Relaxed structures from a DFT study of MoOF2 adsorbed on Mo(110) precovered with 10.7 O per nm²

They can include metastable forms and reference structures, such as a clean host or a free molecule. Learned potentials proposed many of the starting structures, and made any amorphous part.

A slab (F2Mo65O13), relaxed in rev-vdW-DF2 with the first 32 atoms held:
80
Lattice="10.9074 0 0 -3.6358 10.2836 0 0 0 22.5" pbc="T T F"
Mo 0 0 6
Mo 2.727 0 6
Mo 5.454 0 6
Mo 8.181 0 6
Mo -0.909 2.571 6
Mo 1.818 2.571 6
Mo 4.545 2.571 6
Mo 7.272 2.571 6
Mo -1.818 5.142 6
Mo 0.909 5.142 6
Mo 3.636 5.142 6
Mo 6.363 5.142 6
Mo -2.727 7.713 6
Mo 0 7.713 6
Mo 2.727 7.713 6
Mo 5.454 7.713 6
Mo 0.909 1.285 8.226
Mo 3.636 1.285 8.226
Mo 6.363 1.285 8.226
Mo 9.089 1.285 8.226
Mo 0 3.856 8.226
Mo 2.727 3.856 8.226
Mo 5.454 3.856 8.226
Mo 8.181 3.856 8.226
Mo -0.909 6.427 8.226
Mo 1.818 6.427 8.226
Mo 4.545 6.427 8.226
Mo 7.272 6.427 8.226
Mo -1.818 8.998 8.226
Mo 0.909 8.998 8.226
Mo 3.636 8.998 8.226
Mo 6.363 8.998 8.226
Mo 0.08 0.003 10.448
Mo 1.815 2.553 10.419
Mo 7.273 2.566 10.445
Mo 2.814 0.003 10.463
Mo 8.26 0.001 10.464
Mo -0.905 2.571 10.468
Mo 4.557 2.566 10.468
Mo 0.863 5.145 10.471
Mo 3.593 5.148 10.464
Mo 6.314 5.162 10.507
Mo 9.048 5.154 10.473
Mo -2.664 7.685 10.494
Mo 0.068 7.7 10.467
Mo 2.784 7.678 10.477
Mo 5.503 7.708 10.455
Mo 1.9 10.279 10.471
Mo 2.584 3.706 12.584
Mo 6.775 9.025 12.634
Mo 1.054 1.191 12.694
Mo 3.806 1.217 12.748
Mo 6.518 1.214 12.741
Mo 9.229 1.226 12.731
Mo 5.367 3.749 12.66
Mo 8.076 3.734 12.668
Mo -0.079 3.779 12.653
Mo -1.383 9.008 12.687
Mo 1.33 8.99 12.688
Mo 4.026 8.991 12.659
Mo -1.245 6.344 12.814
Mo 1.421 6.334 12.787
Mo 4.198 6.257 12.854
Mo 6.877 6.407 12.882
O 0.016 7.657 13.719
O 2.756 7.728 13.682
O 5.49 7.672 13.68
O -2.743 7.886 13.725
O 2.402 0.307 13.919
O 5.133 0.281 13.946
O 7.872 0.28 13.923
O 10.578 0.306 13.915
O 1.208 2.864 13.866
O 6.679 2.888 13.908
O 9.465 2.907 13.87
O 8.255 5.364 13.852
O 3.958 3.001 14.016
Mo 3.518 4.8 14.752
F 1.822 5.686 15.045
F 4.854 4.595 16.053

A slab (F2Mo65O13), relaxed in rev-vdW-DF2 with the first 32 atoms held:
80
Lattice="10.9074 0 0 -3.6358 10.2836 0 0 0 22.5" pbc="T T F"
Mo 0 0 6
Mo 2.727 0 6
Mo 5.454 0 6
Mo 8.181 0 6
Mo -0.909 2.571 6
Mo 1.818 2.571 6
Mo 4.545 2.571 6
Mo 7.272 2.571 6
Mo -1.818 5.142 6
Mo 0.909 5.142 6
Mo 3.636 5.142 6
Mo 6.363 5.142 6
Mo -2.727 7.713 6
Mo 0 7.713 6
Mo 2.727 7.713 6
Mo 5.454 7.713 6
Mo 0.909 1.285 8.226
Mo 3.636 1.285 8.226
Mo 6.363 1.285 8.226
Mo 9.089 1.285 8.226
Mo 0 3.856 8.226
Mo 2.727 3.856 8.226
Mo 5.454 3.856 8.226
Mo 8.181 3.856 8.226
Mo -0.909 6.427 8.226
Mo 1.818 6.427 8.226
Mo 4.545 6.427 8.226
Mo 7.272 6.427 8.226
Mo -1.818 8.998 8.226
Mo 0.909 8.998 8.226
Mo 3.636 8.998 8.226
Mo 6.363 8.998 8.226
Mo 1.83 2.606 10.403
Mo 9.955 2.601 10.412
Mo 7.249 10.258 10.416
Mo 2.678 0.025 10.495
Mo 5.408 0.032 10.495
Mo 8.159 0.019 10.472
Mo 4.541 2.581 10.456
Mo 7.258 2.587 10.473
Mo 6.352 5.146 10.474
Mo 0.874 5.161 10.476
Mo 3.623 5.16 10.487
Mo 9.065 5.153 10.469
Mo 2.691 7.738 10.486
Mo 5.431 7.715 10.486
Mo 8.172 7.723 10.483
Mo -0.057 7.757 10.507
Mo 0.763 1.399 12.495
Mo 6.252 8.986 12.631
Mo 6.272 1.347 12.708
Mo 9.028 1.254 12.674
Mo 8.184 3.844 12.746
Mo -0.002 3.924 12.67
Mo 5.404 3.915 12.72
Mo 2.686 3.975 12.653
Mo 7.185 6.428 12.711
Mo -1.011 6.495 12.706
Mo 4.453 6.472 12.748
Mo 1.719 6.562 12.722
Mo 3.479 9.032 12.716
Mo 3.508 1.454 12.758
Mo 0.749 9.13 12.781
Mo -2.007 9.038 12.934
O 1.377 4.87 13.849
O 4.983 9.921 13.84
O 7.772 2.202 13.888
O 4.967 2.277 13.908
O -1.303 4.798 13.878
O 4.059 4.83 13.901
O 6.829 4.793 13.9
O -2.332 7.344 13.94
O 3.137 7.417 13.931
O 5.88 7.407 13.876
O 0.392 7.467 13.901
O 2.198 9.987 13.905
O -0.561 10.136 14.082
Mo 1.636 1.197 14.688
F -2.811 9.67 14.936
F 1.301 2.657 15.775

A slab (F2Mo65O13), relaxed in rev-vdW-DF2 with the first 32 atoms held:
80
Lattice="10.9074 0 0 -3.6358 10.2836 0 0 0 22.5" pbc="T T F"
Mo 0 0 6
Mo 2.727 0 6
Mo 5.454 0 6
Mo 8.181 0 6
Mo -0.909 2.571 6
Mo 1.818 2.571 6
Mo 4.545 2.571 6
Mo 7.272 2.571 6
Mo -1.818 5.142 6
Mo 0.909 5.142 6
Mo 3.636 5.142 6
Mo 6.363 5.142 6
Mo -2.727 7.713 6
Mo 0 7.713 6
Mo 2.727 7.713 6
Mo 5.454 7.713 6
Mo 0.909 1.285 8.226
Mo 3.636 1.285 8.226
Mo 6.363 1.285 8.226
Mo 9.089 1.285 8.226
Mo 0 3.856 8.226
Mo 2.727 3.856 8.226
Mo 5.454 3.856 8.226
Mo 8.181 3.856 8.226
Mo -0.909 6.427 8.226
Mo 1.818 6.427 8.226
Mo 4.545 6.427 8.226
Mo 7.272 6.427 8.226
Mo -1.818 8.998 8.226
Mo 0.909 8.998 8.226
Mo 3.636 8.998 8.226
Mo 6.363 8.998 8.226
Mo 7.338 2.555 10.446
Mo -2.712 7.699 10.415
Mo 0.003 7.704 10.447
Mo 5.453 7.701 10.414
Mo 2.683 0.001 10.532
Mo 5.426 0.006 10.471
Mo 10.859 0.024 10.488
Mo 1.87 2.538 10.509
Mo 4.593 2.549 10.492
Mo -0.865 2.561 10.466
Mo -1.733 5.135 10.452
Mo 0.986 5.144 10.453
Mo 3.708 5.148 10.457
Mo 6.438 5.151 10.459
Mo 2.733 7.709 10.463
Mo 4.502 10.281 10.489
Mo 8.561 3.831 12.644
Mo 0.376 3.898 12.647
Mo 6.318 8.809 12.561
Mo 5.852 3.845 12.655
Mo 3.11 3.922 12.664
Mo 7.418 6.326 12.659
Mo -0.816 6.414 12.728
Mo 1.943 6.37 12.725
Mo 4.696 6.379 12.731
Mo -1.944 8.916 12.656
Mo 0.845 8.884 12.662
Mo 3.554 8.882 12.661
Mo 5.916 1.217 12.814
Mo 8.642 1.126 12.905
Mo 0.425 1.271 12.887
Mo 3.159 1.32 12.989
O 7.233 2.512 13.682
O 9.962 2.592 13.703
O 1.775 2.712 13.747
O 4.488 2.708 13.74
O 1.756 0.208 13.892
O 4.575 0.217 13.874
O 8.725 5.444 13.892
O 0.545 5.473 13.91
O 3.306 5.485 13.935
O 6.058 5.458 13.889
O 2.188 8.046 13.885
O -0.616 8.062 13.885
O 4.931 8.107 13.999
Mo 5.494 9.87 14.806
F 10.447 0.521 15.73
F 3.967 9.738 15.894

A slab (F2Mo65O13), relaxed in rev-vdW-DF2 with the first 32 atoms held:
80
Lattice="10.9074 0 0 -3.6358 10.2836 0 0 0 22.5" pbc="T T F"
Mo 0 0 6
Mo 2.727 0 6
Mo 5.454 0 6
Mo 8.181 0 6
Mo -0.909 2.571 6
Mo 1.818 2.571 6
Mo 4.545 2.571 6
Mo 7.272 2.571 6
Mo -1.818 5.142 6
Mo 0.909 5.142 6
Mo 3.636 5.142 6
Mo 6.363 5.142 6
Mo -2.727 7.713 6
Mo 0 7.713 6
Mo 2.727 7.713 6
Mo 5.454 7.713 6
Mo 0.909 1.285 8.226
Mo 3.636 1.285 8.226
Mo 6.363 1.285 8.226
Mo 9.089 1.285 8.226
Mo 0 3.856 8.226
Mo 2.727 3.856 8.226
Mo 5.454 3.856 8.226
Mo 8.181 3.856 8.226
Mo -0.909 6.427 8.226
Mo 1.818 6.427 8.226
Mo 4.545 6.427 8.226
Mo 7.272 6.427 8.226
Mo -1.818 8.998 8.226
Mo 0.909 8.998 8.226
Mo 3.636 8.998 8.226
Mo 6.363 8.998 8.226
Mo 3.652 5.13 10.441
Mo 5.485 7.73 10.415
Mo 1.829 2.547 10.455
Mo 9.999 2.55 10.471
Mo 4.566 2.561 10.473
Mo 7.284 2.557 10.464
Mo -1.794 5.118 10.466
Mo 0.944 5.115 10.485
Mo 6.379 5.138 10.466
Mo -2.694 7.704 10.48
Mo 0.059 7.676 10.497
Mo 2.774 7.672 10.476
Mo -3.611 10.277 10.473
Mo -0.874 10.267 10.494
Mo 1.843 10.266 10.455
Mo 4.552 10.276 10.484
Mo 5.438 3.807 12.647
Mo 3.682 1.133 12.657
Mo 0.97 1.196 12.721
Mo 6.373 1.265 12.739
Mo 9.156 1.256 12.719
Mo 0.044 3.738 12.697
Mo 2.748 3.751 12.669
Mo 8.17 3.859 12.742
Mo -0.779 6.351 12.714
Mo 4.712 6.459 12.685
Mo 7.423 6.452 12.651
Mo -1.693 8.908 12.741
Mo 1.075 8.861 12.729
Mo 3.729 8.994 12.652
Mo 6.473 8.989 12.698
Mo 1.998 6.301 12.833
O 5.001 0.235 13.875
O 2.317 0.273 13.893
O 7.718 0.321 13.864
O 10.471 0.327 13.914
O 1.388 2.832 13.885
O 6.759 2.93 13.878
O 9.512 2.905 13.892
O 0.495 5.369 13.866
O 8.631 5.491 13.888
O -0.323 7.978 13.904
O 7.775 8.045 13.895
O 5.015 8.099 13.878
O 4.136 3.522 14.303
Mo 4.023 5.325 14.75
F 2.479 6.557 14.977
F 4.805 6.01 16.298

A slab (F2Mo65O13), relaxed in rev-vdW-DF2 with the first 32 atoms held:
80
Lattice="10.9074 0 0 -3.6358 10.2836 0 0 0 22.5" pbc="T T F"
Mo 0 0 6
Mo 2.727 0 6
Mo 5.454 0 6
Mo 8.181 0 6
Mo -0.909 2.571 6
Mo 1.818 2.571 6
Mo 4.545 2.571 6
Mo 7.272 2.571 6
Mo -1.818 5.142 6
Mo 0.909 5.142 6
Mo 3.636 5.142 6
Mo 6.363 5.142 6
Mo -2.727 7.713 6
Mo 0 7.713 6
Mo 2.727 7.713 6
Mo 5.454 7.713 6
Mo 0.909 1.285 8.226
Mo 3.636 1.285 8.226
Mo 6.363 1.285 8.226
Mo 9.089 1.285 8.226
Mo 0 3.856 8.226
Mo 2.727 3.856 8.226
Mo 5.454 3.856 8.226
Mo 8.181 3.856 8.226
Mo -0.909 6.427 8.226
Mo 1.818 6.427 8.226
Mo 4.545 6.427 8.226
Mo 7.272 6.427 8.226
Mo -1.818 8.998 8.226
Mo 0.909 8.998 8.226
Mo 3.636 8.998 8.226
Mo 6.363 8.998 8.226
Mo 0.023 0.014 10.405
Mo -2.642 7.692 10.444
Mo 2.793 7.731 10.45
Mo 5.498 7.692 10.38
Mo 5.46 0.006 10.463
Mo 8.196 0.021 10.474
Mo 1.779 2.577 10.548
Mo 4.526 2.561 10.488
Mo 7.225 2.565 10.467
Mo 9.944 2.581 10.491
Mo -1.804 5.131 10.462
Mo 0.933 5.118 10.527
Mo 3.663 5.106 10.502
Mo 6.405 5.142 10.461
Mo 0.061 7.711 10.463
Mo -0.899 10.272 10.46
Mo 6.479 8.886 12.47
Mo 2.199 6.48 12.649
Mo 0.821 1.226 12.66
Mo 3.605 1.187 12.681
Mo 9.071 1.161 12.75
Mo 7.842 3.754 12.684
Mo 4.983 6.432 12.655
Mo 7.674 6.404 12.7
Mo -0.573 6.508 12.7
Mo -1.736 8.991 12.731
Mo 1.031 8.959 12.719
Mo 3.754 8.959 12.659
Mo 6.338 1.178 12.792
Mo 4.997 3.817 12.786
Mo -0.411 3.854 12.801
Mo 2.272 3.886 13.011
O 6.333 5.072 13.679
O 9.101 5.099 13.715
O 0.881 5.29 13.74
O 3.593 5.311 13.736
O 4.962 0.322 13.92
O 2.152 0.368 13.88
O 7.661 2.124 13.919
O 0.851 2.793 13.931
O 3.703 2.8 13.897
O -0.36 8.081 13.94
O 2.418 8.082 13.897
O 5.124 8.123 13.948
O 7.631 8.319 14.056
Mo 6.114 9.726 14.798
F 0.104 0.32 15.829
F 4.58 10.05 15.803

A slab (Mo64O12), relaxed in rev-vdW-DF2 with the first 32 atoms held:
76
Lattice="10.9074 0 0 -3.6358 10.2836 0 0 0 22.5" pbc="T T F"
Mo 0 0 6
Mo 2.727 0 6
Mo 5.454 0 6
Mo 8.181 0 6
Mo -0.909 2.571 6
Mo 1.818 2.571 6
Mo 4.545 2.571 6
Mo 7.272 2.571 6
Mo -1.818 5.142 6
Mo 0.909 5.142 6
Mo 3.636 5.142 6
Mo 6.363 5.142 6
Mo -2.727 7.713 6
Mo 0 7.713 6
Mo 2.727 7.713 6
Mo 5.454 7.713 6
Mo 0.909 1.285 8.226
Mo 3.636 1.285 8.226
Mo 6.363 1.285 8.226
Mo 9.089 1.285 8.226
Mo 0 3.856 8.226
Mo 2.727 3.856 8.226
Mo 5.454 3.856 8.226
Mo 8.181 3.856 8.226
Mo -0.909 6.427 8.226
Mo 1.818 6.427 8.226
Mo 4.545 6.427 8.226
Mo 7.272 6.427 8.226
Mo -1.818 8.998 8.226
Mo 0.909 8.998 8.226
Mo 3.636 8.998 8.226
Mo 6.363 8.998 8.226
Mo 3.659 5.123 10.411
Mo 2.765 7.688 10.446
Mo -0.901 2.564 10.489
Mo 1.84 2.567 10.473
Mo 4.574 2.567 10.457
Mo 7.299 2.552 10.46
Mo -1.792 5.122 10.476
Mo 0.946 5.13 10.489
Mo 6.38 5.122 10.469
Mo -2.709 7.698 10.482
Mo 0.045 7.689 10.481
Mo 5.469 7.688 10.464
Mo -3.62 10.275 10.483
Mo -0.88 10.272 10.489
Mo 1.847 10.268 10.464
Mo 4.556 10.272 10.49
Mo 3.673 1.171 12.649
Mo 5.444 3.874 12.583
Mo 1.968 6.303 12.646
Mo 0.96 1.183 12.737
Mo 6.353 1.284 12.741
Mo 9.148 1.263 12.739
Mo 0.056 3.735 12.732
Mo 2.81 3.7 12.664
Mo -0.796 6.338 12.732
Mo 4.6 6.422 12.668
Mo 7.405 6.454 12.656
Mo -1.691 8.904 12.727
Mo 1.089 8.857 12.723
Mo 3.745 8.987 12.659
Mo 6.472 8.993 12.725
Mo 8.185 3.871 12.754
O 0.631 5.419 13.844
O 4.984 0.241 13.861
O 2.321 0.269 13.884
O 7.688 0.308 13.873
O 10.461 0.328 13.942
O 1.464 2.839 13.888
O 9.518 2.918 13.919
O 6.683 2.983 13.862
O 8.637 5.502 13.902
O -0.327 7.967 13.889
O 5.023 7.976 13.861
O 7.773 8.04 13.9
